Relaxed structures from a DFT study of interstitial C in Ge (Fd-3m)

They can include metastable forms and reference structures, such as a clean host or a free molecule. Learned potentials proposed many of the starting structures, and made any amorphous part.

A periodic cell (CGe256, charge +1, net moment 1 μB), relaxed in HSE06:
257
Lattice="-11.372 11.372 11.372 11.372 -11.372 11.372 11.372 11.372 -11.372" pbc="T T T"
Ge 12.82 7.195 -7.134
Ge 9.946 9.975 -7.111
Ge 14.27 5.799 -5.733
Ge 11.371 8.566 -5.686
Ge 8.522 11.39 -5.689
Ge 8.472 5.799 -5.638
Ge 12.678 4.536 -4.379
Ge 18.471 4.267 -4.267
Ge 4.267 7.112 -4.269
Ge 7.09 9.984 -4.264
Ge 7.098 15.627 -4.262
Ge 9.923 7.195 -4.237
Ge 17.042 5.687 -2.853
Ge 8.531 2.857 -2.846
Ge 5.691 5.693 -2.843
Ge 11.324 5.799 -2.787
Ge 8.505 8.592 -2.82
Ge 5.671 11.39 -2.838
Ge 8.523 14.215 -2.837
Ge 5.675 17.045 -2.839
Ge 15.55 4.257 -1.507
Ge 4.272 4.26 -1.431
Ge 9.96 4.272 -1.422
Ge 7.11 7.12 -1.424
Ge 12.8 7.161 -1.389
Ge 4.265 9.948 -1.424
Ge 9.95 9.984 -1.405
Ge 1.418 12.788 -1.419
Ge 7.1 12.799 -1.414
Ge 4.254 15.632 -1.413
Ge 1.416 18.484 -1.418
Ge 17 2.847 -0.057
Ge 2.847 0.018 -0.014
Ge 19.889 0.011 -0.011
Ge 5.694 2.842 -0.008
Ge 11.369 2.84 -0.003
Ge 2.846 5.673 -0.01
Ge 8.529 5.693 -0.006
Ge 14.204 5.687 -0.014
Ge 5.684 8.528 0.002
Ge 11.367 8.565 0.02
Ge 2.84 11.364 -0.002
Ge 8.524 11.39 0.014
Ge 0.002 14.212 0.004
Ge 5.677 14.214 0.009
Ge 2.842 17.065 0.006
Ge 1.421 -1.388 1.405
Ge 7.105 -1.424 1.425
Ge 18.471 -1.407 1.414
Ge 4.271 1.427 1.415
Ge 9.952 1.416 1.42
Ge 15.62 1.426 1.403
Ge 1.423 4.255 1.413
Ge 7.117 4.26 1.414
Ge 12.79 4.267 1.414
Ge 18.442 4.256 1.385
Ge 4.275 7.084 1.411
Ge 9.954 7.112 1.419
Ge 15.633 7.103 1.413
Ge 1.44 9.872 1.367
Ge 7.11 9.948 1.42
Ge 4.258 12.786 1.428
Ge 1.41 15.645 1.423
Ge 7.099 15.632 1.432
Ge -1.401 12.799 1.451
Ge 2.865 -2.78 2.82
Ge 8.528 -2.846 2.845
Ge 14.219 -2.841 2.84
Ge 19.896 -2.815 2.839
Ge -0.004 0.018 2.837
Ge 5.699 0.018 2.839
Ge 11.372 -0.006 2.841
Ge 17.046 0.011 2.832
Ge 2.848 2.843 2.838
Ge 8.539 2.846 2.839
Ge 14.205 2.84 2.835
Ge 19.877 2.845 2.82
Ge -0.004 5.668 2.835
Ge 5.696 5.673 2.839
Ge 11.374 5.69 2.839
Ge 17.043 5.672 2.831
Ge 2.851 8.489 2.834
Ge 8.53 8.526 2.843
Ge -0.02 11.243 2.765
Ge 5.688 11.364 2.845
Ge 2.839 14.229 2.846
Ge 0.047 17.172 2.787
Ge -2.694 14.243 2.993
Ge 1.57 12.529 4.116
Ge 4.319 9.872 4.245
Ge 7.104 -4.26 4.269
Ge 12.795 -4.262 4.263
Ge 18.447 -4.211 4.258
Ge 4.28 -1.388 4.265
Ge 9.951 -1.424 4.265
Ge 15.621 -1.402 4.259
Ge 1.423 1.429 4.263
Ge 7.12 1.43 4.264
Ge 12.786 1.422 4.261
Ge 18.467 1.429 4.256
Ge -1.433 4.254 4.254
Ge 4.273 4.255 4.263
Ge 9.962 4.262 4.262
Ge 15.624 4.258 4.26
Ge 1.427 7.076 4.259
Ge 7.131 7.08 4.26
Ge 12.794 7.11 4.263
Ge -1.427 9.884 4.26
Ge 9.95 9.948 4.266
Ge -4.236 12.798 4.286
Ge 7.105 12.788 4.267
Ge 4.263 15.644 4.275
Ge -1.308 15.908 4.379
Ge 8.524 -5.682 5.689
Ge 14.219 -5.682 5.684
Ge 5.705 -2.807 5.682
Ge 11.371 -2.844 5.686
Ge 17.037 -2.807 5.691
Ge 2.849 0.018 5.69
Ge 8.539 0.008 5.685
Ge 14.203 0.008 5.687
Ge -0.001 2.844 5.686
Ge 5.696 2.843 5.689
Ge 11.371 2.839 5.686
Ge 17.047 2.843 5.684
Ge -2.852 5.667 5.683
Ge 2.851 5.667 5.689
Ge 8.544 5.672 5.689
Ge 14.198 5.672 5.683
Ge -0.001 8.48 5.686
Ge 5.719 8.482 5.694
Ge 11.371 8.528 5.686
Ge -2.922 11.243 5.667
Ge 2.922 11.243 5.706
Ge 8.526 11.366 5.688
Ge 0 13.436 5.687
Ge -5.683 14.212 5.689
Ge 5.682 14.212 5.684
C -0.001 15.29 5.686
Ge 9.948 -4.262 7.109
Ge 4.296 -4.211 7.115
Ge 1.425 -1.397 7.112
Ge 7.122 -1.402 7.113
Ge 12.792 -1.424 7.108
Ge -1.424 1.429 7.11
Ge 4.275 1.429 7.117
Ge 9.956 1.422 7.112
Ge 15.622 1.43 7.109
Ge 1.432 4.254 7.119
Ge 7.119 4.258 7.113
Ge 12.781 4.262 7.111
Ge -1.428 7.076 7.114
Ge 4.276 7.08 7.113
Ge 9.948 7.11 7.11
Ge 15.612 7.08 7.113
Ge -4.32 9.872 7.127
Ge 1.426 9.884 7.113
Ge 7.099 9.948 7.107
Ge 12.793 9.948 7.107
Ge -7.106 12.788 7.105
Ge 4.235 12.798 7.086
Ge 9.946 12.794 7.101
Ge -4.264 15.645 7.097
Ge -1.571 12.529 7.258
Ge 2.693 14.243 8.38
Ge 11.368 -5.7 8.513
Ge 2.846 -2.815 8.533
Ge 8.524 -2.841 8.532
Ge 14.214 -2.846 8.527
Ge 0.003 0.018 8.536
Ge 5.697 0.011 8.541
Ge 11.37 -0.006 8.532
Ge 8.538 2.84 8.538
Ge 14.204 2.846 8.534
Ge 0.002 5.667 8.538
Ge 5.7 5.672 8.541
Ge 11.369 5.69 8.534
Ge -2.853 8.489 8.538
Ge 2.856 8.49 8.544
Ge 8.525 8.531 8.534
Ge 14.212 8.526 8.529
Ge -5.689 11.364 8.527
Ge 5.663 11.376 8.52
Ge 8.52 14.212 8.52
Ge 2.866 2.845 8.553
Ge 0.019 11.243 8.608
Ge 9.945 -7.114 9.939
Ge 7.098 -4.269 9.948
Ge 12.798 -4.292 9.927
Ge 4.26 9.945 9.947
Ge 9.944 9.97 9.936
Ge -4.259 12.786 9.945
Ge 1.399 12.798 9.922
Ge 7.088 12.797 9.935
Ge 4.272 -1.407 9.959
Ge 9.95 -1.424 9.959
Ge 1.43 1.429 9.962
Ge 7.123 1.425 9.969
Ge -1.424 4.255 9.96
Ge 4.301 4.256 9.988
Ge 9.953 4.267 9.959
Ge -4.276 7.084 9.962
Ge 1.426 7.08 9.963
Ge 7.11 7.103 9.96
Ge -7.111 9.948 9.952
Ge -1.442 9.872 10.006
Ge 11.364 -2.89 11.339
Ge 11.369 -8.529 11.362
Ge 8.516 -5.7 11.358
Ge 5.685 -2.842 11.372
Ge 2.854 0.011 11.384
Ge 8.538 0.004 11.394
Ge 0.002 2.843 11.383
Ge 5.742 2.847 11.429
Ge -2.848 5.673 11.383
Ge 2.854 5.672 11.387
Ge 8.539 5.687 11.387
Ge -5.685 8.528 11.371
Ge 0.007 8.482 11.406
Ge 5.686 8.53 11.373
Ge 11.376 8.565 11.352
Ge -2.842 11.364 11.375
Ge 2.833 11.376 11.35
Ge 9.941 -9.943 12.782
Ge 9.945 -4.292 12.781
Ge 1.426 -1.402 12.809
Ge 7.111 -1.427 12.798
Ge -1.423 1.43 12.807
Ge 4.282 1.425 12.81
Ge 1.426 4.258 12.806
Ge -7.111 7.12 12.797
Ge -1.427 7.08 12.818
Ge 4.273 7.103 12.797
Ge 9.943 7.161 12.762
Ge 1.42 9.948 12.786
Ge 7.193 4.258 12.88
Ge 8.514 -2.882 14.201
Ge 2.845 -2.841 14.211
Ge -0.002 0.008 14.227
Ge 5.707 0.004 14.225
Ge -2.848 2.846 14.226
Ge 2.851 2.84 14.225
Ge -5.693 5.693 14.216
Ge 0.002 5.672 14.231
Ge 5.7 5.687 14.226
Ge 7.094 -4.292 15.632
Ge 4.272 -1.424 15.637
Ge 1.425 1.422 15.643
Ge -1.425 4.262 15.649
Ge 4.272 4.267 15.64
Ge 5.652 -2.89 17.051
Ge 2.845 -0.006 17.057
Ge -0.001 2.839 17.058
Ge 1.424 4.262 18.468
Ge 0 0.008 19.89
Ge 2.847 2.846 19.891
Ge 1.422 1.43 21.309

A periodic cell (CGe256, net moment 2 μB), relaxed in r2SCAN:
257
Lattice="-11.352 11.352 11.352 11.352 -11.352 11.352 11.352 11.352 -11.352" pbc="T T T"
Ge 7.093 7.091 -7.092
Ge 12.766 7.107 -7.107
Ge 9.925 9.945 -7.11
Ge 5.674 8.515 -5.676
Ge 11.346 8.526 -5.69
Ge 8.503 11.357 -5.679
Ge 4.27 7.092 -4.252
Ge 9.939 7.104 -4.265
Ge 15.583 7.109 -4.266
Ge 7.094 9.934 -4.256
Ge 7.092 15.606 -4.269
Ge 5.744 5.703 -2.859
Ge 11.352 5.682 -2.843
Ge 16.985 5.689 -2.849
Ge 2.841 8.502 -2.833
Ge 8.534 8.531 -2.843
Ge 14.172 8.529 -2.844
Ge 5.672 11.351 -2.836
Ge 2.822 14.193 -2.82
Ge 8.508 14.19 -2.844
Ge 4.351 4.293 -1.445
Ge 9.941 4.26 -1.42
Ge 15.583 4.261 -1.423
Ge 1.428 7.081 -1.406
Ge 7.134 7.116 -1.418
Ge 12.763 7.105 -1.421
Ge 4.261 9.927 -1.415
Ge 9.944 9.949 -1.421
Ge 1.417 12.767 -1.405
Ge 7.093 12.771 -1.42
Ge 4.26 15.612 -1.42
Ge 1.422 18.461 -1.417
Ge 1.758 1.544 -1.293
C 1.065 2.825 -0.012
Ge 5.714 2.838 0.001
Ge 11.354 2.837 -0.001
Ge 16.991 2.835 -0.002
Ge 2.943 5.716 -0.034
Ge 8.533 5.684 0.006
Ge 14.174 5.683 0.002
Ge -0.001 8.502 -0.001
Ge 5.71 8.532 -0.002
Ge 11.353 8.526 0.004
Ge 2.843 11.346 0.005
Ge 8.521 11.362 0
Ge 5.675 14.19 0
Ge 2.841 17.035 -0.005
Ge 1.65 4.123 1.286
Ge 1.425 -1.407 1.409
Ge 9.942 1.417 1.423
Ge 15.583 1.415 1.423
Ge 7.12 4.262 1.425
Ge 12.762 4.267 1.429
Ge 18.392 4.261 1.424
Ge 4.307 7.122 1.423
Ge 9.942 7.108 1.431
Ge 15.583 7.106 1.425
Ge 1.423 9.921 1.416
Ge 7.114 9.947 1.426
Ge 4.261 12.769 1.422
Ge 1.412 15.614 1.402
Ge 7.093 15.608 1.421
Ge 21.029 1.303 1.544
Ge 4.351 1.393 1.456
Ge 0.034 5.519 2.682
Ge 2.842 -2.826 2.834
Ge -0.003 0.02 2.821
Ge 11.352 -0.006 2.845
Ge 8.533 2.843 2.847
Ge 14.174 2.839 2.845
Ge 5.703 5.681 2.844
Ge 16.994 5.685 2.847
Ge 2.842 8.497 2.829
Ge -0.002 11.341 2.828
Ge 5.681 11.349 2.845
Ge 2.817 14.188 2.815
Ge 8.508 14.189 2.845
Ge 0.002 17.036 2.825
Ge 5.671 17.03 2.835
Ge 5.744 -0.022 2.866
Ge 16.985 -0.012 2.852
Ge 2.943 2.803 2.879
Ge 19.752 2.851 2.909
Ge 11.356 5.699 2.861
Ge 8.527 8.529 2.854
Ge 1.428 1.431 4.244
Ge -1.414 4.238 4.222
Ge 1.411 7.002 4.165
Ge -1.415 9.912 4.24
Ge -4.232 12.764 4.237
Ge 1.414 12.764 4.245
Ge -1.409 15.611 4.242
Ge 4.221 15.614 4.225
Ge 7.093 -4.255 4.253
Ge 12.766 -4.269 4.269
Ge 4.27 -1.415 4.254
Ge 9.939 -1.428 4.266
Ge 15.583 -1.429 4.271
Ge 7.134 1.419 4.278
Ge 12.763 1.417 4.267
Ge 18.371 1.407 4.305
Ge 4.307 4.26 4.284
Ge 9.942 4.268 4.271
Ge 15.583 4.262 4.269
Ge 7.11 7.104 4.266
Ge 12.762 7.133 4.295
Ge 4.255 9.923 4.255
Ge 9.937 9.951 4.284
Ge 7.096 12.771 4.272
Ge 0.007 8.452 5.615
Ge -5.634 14.191 5.65
Ge 5.616 14.185 5.631
Ge 14.194 -5.68 5.689
Ge 11.346 -2.852 5.688
Ge 5.674 -2.839 5.677
Ge 2.841 0.004 5.665
Ge 8.534 -0.005 5.694
Ge 14.172 -0.007 5.691
Ge -0.001 2.836 5.664
Ge 5.711 2.835 5.695
Ge 11.353 2.841 5.688
Ge 16.978 2.84 5.708
Ge -2.832 5.664 5.651
Ge 2.842 5.667 5.659
Ge 8.527 5.691 5.692
Ge 14.178 5.688 5.689
Ge -5.675 8.513 5.676
Ge 5.681 8.517 5.679
Ge 11.364 8.575 5.737
Ge -2.824 11.339 5.664
Ge 2.826 11.339 5.663
Ge 8.529 11.371 5.713
Ge 0.001 14.187 5.665
Ge -2.82 17.031 5.663
Ge 2.823 17.034 5.664
Ge 6.994 15.628 7.026
Ge 12.777 -7.106 7.107
Ge 9.926 -4.272 7.108
Ge 1.412 -1.406 7.083
Ge 7.094 -1.419 7.096
Ge 12.764 -1.432 7.108
Ge -1.424 1.423 7.087
Ge 4.261 1.423 7.089
Ge 9.944 1.417 7.112
Ge 15.579 1.414 7.121
Ge 1.423 4.253 7.084
Ge 7.114 4.263 7.109
Ge 12.765 4.265 7.108
Ge -7.1 7.105 7.099
Ge -1.415 7.078 7.074
Ge 4.255 7.092 7.086
Ge 9.937 7.121 7.113
Ge -4.241 9.924 7.087
Ge 1.41 9.893 7.055
Ge 7.093 9.942 7.104
Ge -7.033 12.761 7.052
Ge -1.41 12.762 7.084
Ge 4.233 12.764 7.084
Ge -4.223 15.608 7.079
Ge 1.411 15.611 7.086
Ge -8.373 14.243 8.447
Ge 8.377 14.215 8.43
Ge 11.348 -5.694 8.534
Ge 8.503 -2.842 8.519
Ge 0.003 0.014 8.507
Ge 5.672 0.002 8.513
Ge 11.355 -0.008 8.529
Ge 2.843 2.842 8.509
Ge 8.521 2.838 8.525
Ge -5.673 5.679 8.509
Ge -0.002 5.665 8.504
Ge 5.681 5.682 8.511
Ge 11.349 5.689 8.524
Ge -8.517 8.535 8.516
Ge -2.824 8.501 8.502
Ge 2.826 8.501 8.502
Ge 8.529 8.55 8.533
Ge -5.646 11.346 8.509
Ge 0.004 11.327 8.49
Ge 5.648 11.347 8.51
Ge -2.819 14.186 8.508
Ge 2.823 14.188 8.506
Ge 9.676 -6.971 9.816
Ge 7.019 -4.21 9.922
Ge 4.227 -1.393 9.929
Ge 9.928 -1.428 9.938
Ge 1.417 1.433 9.929
Ge 7.093 1.418 9.934
Ge -1.417 4.248 9.928
Ge 4.261 4.259 9.931
Ge 9.932 4.263 9.938
Ge -4.232 7.074 9.927
Ge 1.414 7.082 9.927
Ge 7.096 7.11 9.934
Ge -7.033 9.89 9.924
Ge -1.41 9.921 9.924
Ge 4.232 9.922 9.927
Ge -4.232 12.767 9.93
Ge 1.411 12.759 9.921
Ge 7.054 12.768 9.931
Ge 9.933 9.988 9.973
Ge 10.572 -8.798 11.068
Ge 11.345 2.838 11.349
Ge 0.001 8.502 11.35
Ge 5.616 8.469 11.347
Ge -2.819 11.345 11.349
Ge 8.4 -5.605 11.365
Ge 5.626 -2.806 11.354
Ge 2.822 0.018 11.356
Ge 8.508 -0.007 11.353
Ge -0.007 2.834 11.353
Ge 5.675 2.838 11.353
Ge -2.826 5.661 11.353
Ge 2.817 5.652 11.351
Ge 8.508 5.682 11.352
Ge -5.634 8.487 11.354
Ge 11.348 8.527 11.352
Ge -8.373 11.284 11.405
Ge 2.823 11.344 11.35
Ge 8.377 11.267 11.378
Ge 9.938 -4.292 12.752
Ge 1.413 -1.406 12.779
Ge 7.092 -1.432 12.769
Ge -1.42 1.423 12.778
Ge 4.26 1.417 12.774
Ge 9.935 1.413 12.763
Ge 1.412 4.239 12.777
Ge 7.093 4.258 12.77
Ge -7.091 7.101 12.766
Ge -1.409 7.08 12.774
Ge 4.221 7.062 12.776
Ge 9.928 7.104 12.768
Ge -4.223 9.916 12.77
Ge 1.412 9.924 12.774
Ge 6.994 9.864 12.791
Ge 8.52 -2.863 14.178
Ge 2.825 -2.825 14.203
Ge -0.003 0.01 14.203
Ge 5.679 -0.006 14.193
Ge 2.841 2.832 14.198
Ge 8.526 2.839 14.176
Ge 0.002 5.663 14.199
Ge 5.671 5.672 14.192
Ge -2.82 8.501 14.193
Ge 2.823 8.501 14.197
Ge 8.498 8.512 14.188
Ge 7.089 -4.263 15.604
Ge 4.252 -1.415 15.62
Ge 1.422 1.421 15.624
Ge -1.424 4.253 15.618
Ge 4.261 4.251 15.615
Ge 2.835 0.001 17.049
Ge -0.004 2.837 17.041
Ge -2.854 5.673 17.027
Ge -1.419 1.459 18.503
Ge 1.39 -1.315 18.552
Ge 0.034 0.204 20.071

A periodic cell (CGe256, net moment 2 μB), relaxed in HSE06:
257
Lattice="-11.372 11.372 11.372 11.372 -11.372 11.372 11.372 11.372 -11.372" pbc="T T T"
Ge 7.106 7.104 -7.105
Ge 12.79 7.119 -7.118
Ge 9.943 9.962 -7.121
Ge 5.685 8.53 -5.686
Ge 11.366 8.54 -5.698
Ge 8.519 11.377 -5.689
Ge 4.277 7.105 -4.26
Ge 9.957 7.116 -4.272
Ge 15.611 7.121 -4.273
Ge 7.107 9.952 -4.263
Ge 7.105 15.634 -4.276
Ge 5.753 5.713 -2.864
Ge 17.016 5.699 -2.854
Ge 11.373 5.692 -2.848
Ge 2.846 8.518 -2.838
Ge 8.549 8.546 -2.847
Ge 5.682 11.371 -2.84
Ge 2.828 14.219 -2.825
Ge 8.524 14.216 -2.849
Ge 18.443 1.421 -1.422
Ge 4.357 4.3 -1.447
Ge 9.959 4.268 -1.422
Ge 15.612 4.269 -1.425
Ge 1.43 7.094 -1.41
Ge 7.145 7.128 -1.421
Ge 12.786 7.117 -1.423
Ge 4.269 9.945 -1.417
Ge 9.962 9.967 -1.423
Ge 1.419 12.79 -1.407
Ge 7.106 12.794 -1.422
Ge 4.268 15.64 -1.422
Ge 1.425 18.494 -1.419
Ge 1.759 1.548 -1.295
C 1.055 2.826 -0.016
Ge 5.723 2.843 0
Ge 11.375 2.843 0
Ge 17.023 2.841 -0.002
Ge 2.944 5.723 -0.034
Ge 8.548 5.695 0.006
Ge 14.2 5.693 0.003
Ge 0 8.518 -0.001
Ge 5.719 8.546 -0.002
Ge 11.373 8.541 0.004
Ge 2.849 11.366 0.005
Ge 8.536 11.382 0.001
Ge 5.686 14.215 0.001
Ge 2.846 17.065 -0.005
Ge 1.644 4.126 1.283
Ge 1.428 -1.41 1.412
Ge 9.959 1.421 1.425
Ge 15.612 1.418 1.426
Ge 7.132 4.269 1.427
Ge 12.785 4.275 1.432
Ge 18.426 4.269 1.427
Ge 4.312 7.132 1.424
Ge 9.959 7.121 1.434
Ge 15.612 7.119 1.428
Ge 1.425 9.939 1.418
Ge 7.126 9.964 1.428
Ge 4.269 12.791 1.425
Ge 1.415 15.642 1.405
Ge 4.357 1.395 1.457
Ge 21.066 1.303 1.553
Ge 0.035 5.528 2.686
Ge 2.848 -2.831 2.84
Ge -0.003 0.018 2.828
Ge 11.373 -0.005 2.849
Ge 5.712 5.691 2.848
Ge 2.847 8.512 2.834
Ge -0.001 11.362 2.833
Ge -2.831 14.216 2.829
Ge 2.823 14.213 2.821
Ge 0.002 17.066 2.831
Ge 5.682 17.06 2.84
Ge 5.753 -0.021 2.87
Ge 17.016 -0.011 2.856
Ge 2.944 2.808 2.88
Ge 8.548 2.849 2.852
Ge 14.2 2.845 2.851
Ge 19.787 2.857 2.916
Ge 11.377 5.709 2.867
Ge 17.026 5.695 2.852
Ge 8.542 8.544 2.859
Ge 5.692 11.369 2.851
Ge 8.524 14.214 2.85
Ge -1.415 4.246 4.23
Ge 1.413 7.014 4.172
Ge -1.417 9.93 4.248
Ge -4.239 12.787 4.245
Ge 4.229 15.641 4.233
Ge 7.106 -4.262 4.261
Ge 12.79 -4.275 4.276
Ge 4.277 -1.417 4.262
Ge 9.957 -1.429 4.273
Ge 15.611 -1.43 4.279
Ge 1.43 1.433 4.252
Ge 7.145 1.422 4.285
Ge 12.786 1.42 4.275
Ge 18.403 1.41 4.313
Ge 4.312 4.267 4.289
Ge 9.959 4.277 4.278
Ge 15.612 4.271 4.277
Ge 7.122 7.116 4.273
Ge 12.785 7.146 4.303
Ge 4.263 9.941 4.263
Ge 9.955 9.969 4.292
Ge 1.417 12.787 4.253
Ge 7.11 12.794 4.281
Ge -1.411 15.639 4.251
Ge 0.008 8.468 5.625
Ge 5.627 14.21 5.642
Ge 14.22 -5.689 5.698
Ge 11.367 -2.856 5.697
Ge 5.685 -2.843 5.688
Ge 2.846 0.004 5.675
Ge 8.549 -0.004 5.704
Ge 14.198 -0.006 5.701
Ge 0 2.841 5.675
Ge 5.719 2.841 5.703
Ge 11.373 2.847 5.698
Ge 17.008 2.845 5.719
Ge -2.836 5.675 5.661
Ge 2.847 5.677 5.669
Ge 8.542 5.702 5.701
Ge 14.203 5.699 5.7
Ge -5.684 8.529 5.686
Ge 5.692 8.533 5.69
Ge 11.385 8.59 5.747
Ge -2.829 11.36 5.674
Ge 2.832 11.36 5.674
Ge 8.545 11.392 5.725
Ge -5.644 14.217 5.66
Ge 0.001 14.213 5.675
Ge -2.825 17.061 5.674
Ge 2.829 17.064 5.675
Ge 7.008 15.655 7.04
Ge 12.8 -7.117 7.119
Ge 9.943 -4.278 7.119
Ge 1.415 -1.409 7.096
Ge 7.107 -1.421 7.109
Ge 12.787 -1.434 7.12
Ge -1.426 1.426 7.1
Ge 4.269 1.426 7.102
Ge 9.962 1.42 7.124
Ge 15.607 1.417 7.134
Ge 1.425 4.261 7.096
Ge 7.126 4.271 7.121
Ge 12.788 4.273 7.121
Ge -7.112 7.118 7.112
Ge -1.417 7.091 7.087
Ge 4.263 7.105 7.098
Ge 9.955 7.134 7.126
Ge -4.248 9.942 7.1
Ge 1.413 9.911 7.068
Ge 7.106 9.96 7.118
Ge -7.045 12.784 7.065
Ge -1.413 12.785 7.097
Ge 4.242 12.787 7.098
Ge -4.231 15.636 7.092
Ge 1.415 15.639 7.099
Ge 8.396 14.242 8.447
Ge 11.369 -5.701 8.547
Ge 2.826 -2.828 8.523
Ge 8.519 -2.846 8.534
Ge 0.003 0.014 8.522
Ge 5.682 0.003 8.528
Ge 11.375 -0.007 8.544
Ge 2.849 2.848 8.524
Ge 8.536 2.843 8.539
Ge -5.682 5.689 8.524
Ge -0.001 5.676 8.519
Ge 5.692 5.693 8.526
Ge 11.37 5.699 8.539
Ge -8.532 8.55 8.531
Ge -2.829 8.517 8.517
Ge 2.832 8.517 8.517
Ge 8.545 8.567 8.549
Ge 0.005 11.348 8.505
Ge -5.656 11.367 8.524
Ge 5.661 11.369 8.526
Ge -2.824 14.212 8.523
Ge 2.829 14.213 8.522
Ge -8.39 14.267 8.462
Ge 9.694 -6.976 9.832
Ge 7.031 -4.216 9.939
Ge 4.235 -1.395 9.946
Ge 1.419 1.436 9.947
Ge -1.419 4.256 9.945
Ge 4.269 4.268 9.948
Ge -4.239 7.088 9.945
Ge 1.417 7.096 9.944
Ge -7.045 9.908 9.941
Ge -1.413 9.939 9.942
Ge 4.242 9.941 9.944
Ge -4.24 12.79 9.947
Ge 1.414 12.782 9.939
Ge 9.946 -1.429 9.955
Ge 7.106 1.421 9.952
Ge 9.949 4.271 9.955
Ge 7.11 7.123 9.951
Ge 9.953 10.008 9.992
Ge 10.582 -8.819 11.082
Ge 8.415 -5.613 11.386
Ge 5.636 -2.81 11.375
Ge 2.828 0.018 11.376
Ge 8.524 -0.006 11.373
Ge -0.006 2.84 11.373
Ge 5.686 2.843 11.373
Ge 11.366 2.844 11.369
Ge -2.831 5.672 11.374
Ge 2.823 5.663 11.37
Ge 8.524 5.693 11.372
Ge -5.644 8.503 11.374
Ge 0.001 8.518 11.37
Ge 5.627 8.485 11.367
Ge 11.369 8.542 11.372
Ge -8.39 11.305 11.424
Ge 8.396 11.29 11.4
Ge -2.824 11.366 11.369
Ge 2.829 11.365 11.37
Ge 9.957 -4.299 12.775
Ge 1.416 -1.408 12.802
Ge 7.105 -1.433 12.791
Ge -1.423 1.426 12.8
Ge 4.268 1.421 12.797
Ge 9.953 1.416 12.786
Ge 1.415 4.248 12.799
Ge -4.265 4.263 12.796
Ge 7.107 4.266 12.793
Ge -7.103 7.113 12.789
Ge -1.411 7.093 12.796
Ge 4.229 7.076 12.799
Ge 9.946 7.117 12.791
Ge -4.231 9.935 12.793
Ge 1.415 9.942 12.796
Ge 7.008 9.883 12.813
Ge 8.536 -2.868 14.204
Ge 2.831 -2.83 14.228
Ge -0.002 0.01 14.229
Ge 5.69 -0.005 14.218
Ge 2.846 2.838 14.223
Ge 0.002 5.674 14.223
Ge 5.682 5.683 14.217
Ge -2.825 8.516 14.218
Ge 2.829 8.518 14.221
Ge 8.514 8.528 14.213
Ge 7.102 -4.27 15.631
Ge 4.26 -1.417 15.647
Ge -1.426 4.262 15.646
Ge 4.269 4.26 15.643
Ge 1.425 1.424 15.651
Ge 2.84 0.002 17.079
Ge -0.003 2.843 17.071
Ge -2.858 5.683 17.057
Ge -1.419 1.463 18.537
Ge 1.393 -1.317 18.585
Ge 0.036 0.205 20.106
